Relaxed structures from a DFT study of these cases:
- a single Ir adatom on Si(111), with one H on each top Si atom
- a 2-atom Ir cluster on Si(111), with one H on each top Si atom
- a 3-atom Ir cluster on Si(111), with one H on each top Si atom

They can include metastable forms and reference structures, such as a clean host or a free molecule. Learned potentials proposed many of the starting structures, and made any amorphous part.

A slab (H18Ir3Si54), relaxed in PBEsol with the first 27 atoms held:
75
Lattice="11.531 0 0 -5.7655 9.9861 0 0 0 28.5" pbc="T T F"
H 1.922 1.11 2
H 5.766 1.11 2
H 9.609 1.11 2
H 0 4.438 2
H 3.844 4.438 2
H 7.687 4.438 2
H -1.922 7.767 2
H 1.922 7.767 2
H 5.766 7.767 2
Si 1.922 1.11 3.496
Si 5.766 1.11 3.496
Si 9.609 1.11 3.496
Si 0 4.438 3.496
Si 3.844 4.438 3.496
Si 7.687 4.438 3.496
Si -1.922 7.767 3.496
Si 1.922 7.767 3.496
Si 5.766 7.767 3.496
Si 0 0 4.28
Si 3.844 0 4.28
Si 7.687 0 4.28
Si -1.922 3.329 4.28
Si 1.922 3.329 4.28
Si 5.766 3.329 4.28
Si -3.844 6.657 4.28
Si 0 6.657 4.28
Si 3.844 6.657 4.28
Si 3.841 0.003 6.63
Si 7.697 0.004 6.63
Si 1.94 3.34 6.621
Si 5.754 3.316 6.646
Si -1.943 3.374 6.6
Si 0.047 6.681 6.604
Si 7.665 6.652 6.619
Si 5.752 9.946 6.631
Si 3.845 6.628 6.654
Si -0.022 2.224 7.262
Si -1.889 5.606 7.323
Si 7.712 2.233 7.411
Si -3.839 8.865 7.405
Si 0.005 8.891 7.41
Si 3.828 8.857 7.446
Si 3.83 2.206 7.462
Si 1.912 5.535 7.468
Si 5.776 5.523 7.467
Si 0.07 2.344 9.554
Si -1.827 5.604 9.635
Si -3.863 8.864 9.744
Si 7.716 2.14 9.753
Si 3.822 2.211 9.834
Si 1.718 5.419 9.832
Si 5.745 5.476 9.842
Si 3.802 8.742 9.806
Si -0.004 8.882 9.755
Si 7.813 4.453 10.381
Si 1.876 1.108 10.485
Si 5.773 1.105 10.528
Si 1.843 7.671 10.537
Si 5.783 7.72 10.543
Si -1.921 7.781 10.488
Si 9.655 0.97 10.579
Ir -0.166 4.337 10.645
Si 3.754 4.433 10.571
Ir 9.075 3.049 11.713
Ir 0.033 1.673 11.845
H 5.824 1.091 12.033
H -1.935 7.738 11.993
H 1.85 7.749 12.041
H 5.798 7.755 12.048
H 3.792 4.424 12.077
H 11.352 0.234 12.528
H 8.069 3.973 12.582
Si -0.572 3.605 12.898
H 1.183 1.547 12.963
H -0.14 4.409 14.091

A slab (H18Ir3Si54), relaxed in rev-vdW-DF2 with the first 27 atoms held:
75
Lattice="11.531 0 0 -5.7655 9.9861 0 0 0 28.5" pbc="T T F"
H 1.922 1.11 2
H 5.766 1.11 2
H 9.609 1.11 2
H 0 4.438 2
H 3.844 4.438 2
H 7.687 4.438 2
H -1.922 7.767 2
H 1.922 7.767 2
H 5.766 7.767 2
Si 1.922 1.11 3.496
Si 5.766 1.11 3.496
Si 9.609 1.11 3.496
Si 0 4.438 3.496
Si 3.844 4.438 3.496
Si 7.687 4.438 3.496
Si -1.922 7.767 3.496
Si 1.922 7.767 3.496
Si 5.766 7.767 3.496
Si 0 0 4.28
Si 3.844 0 4.28
Si 7.687 0 4.28
Si -1.922 3.329 4.28
Si 1.922 3.329 4.28
Si 5.766 3.329 4.28
Si -3.844 6.657 4.28
Si 0 6.657 4.28
Si 3.844 6.657 4.28
Si 3.842 0.002 6.641
Si 7.697 0.003 6.643
Si 1.942 3.339 6.633
Si -1.937 3.371 6.612
Si 0.042 6.679 6.616
Si 7.665 6.653 6.628
Si 5.752 9.948 6.642
Si 5.758 3.318 6.656
Si 3.843 6.631 6.664
Si -0.017 2.222 7.295
Si -1.893 5.603 7.348
Si 7.716 2.233 7.431
Si -3.84 8.865 7.428
Si 0.005 8.889 7.434
Si 3.835 2.206 7.48
Si 1.911 5.535 7.486
Si 5.772 5.526 7.483
Si 3.828 8.858 7.471
Si 0.058 2.318 9.602
Si -1.85 5.6 9.668
Si 7.722 2.155 9.787
Si 3.801 8.758 9.844
Si -3.864 8.862 9.778
Si -0.004 8.881 9.79
Si 3.836 2.212 9.863
Si 1.726 5.422 9.861
Si 5.739 5.487 9.867
Si 1.891 1.109 10.529
Si 7.796 4.459 10.452
Si -1.921 7.779 10.535
Si 9.656 0.985 10.633
Si 5.786 1.104 10.575
Si 3.758 4.431 10.615
Si 1.846 7.673 10.584
Si 5.778 7.723 10.588
Ir -0.169 4.335 10.678
Ir 9.045 3.072 11.824
Ir 0.062 1.659 11.929
H -1.937 7.734 12.039
H 5.827 1.088 12.078
H 3.793 4.424 12.12
H 1.848 7.745 12.088
H 5.798 7.742 12.092
H 11.342 0.256 12.684
Si -0.551 3.615 12.948
H 8.205 3.984 12.857
H 1.219 1.564 13.053
H -0.107 4.443 14.116
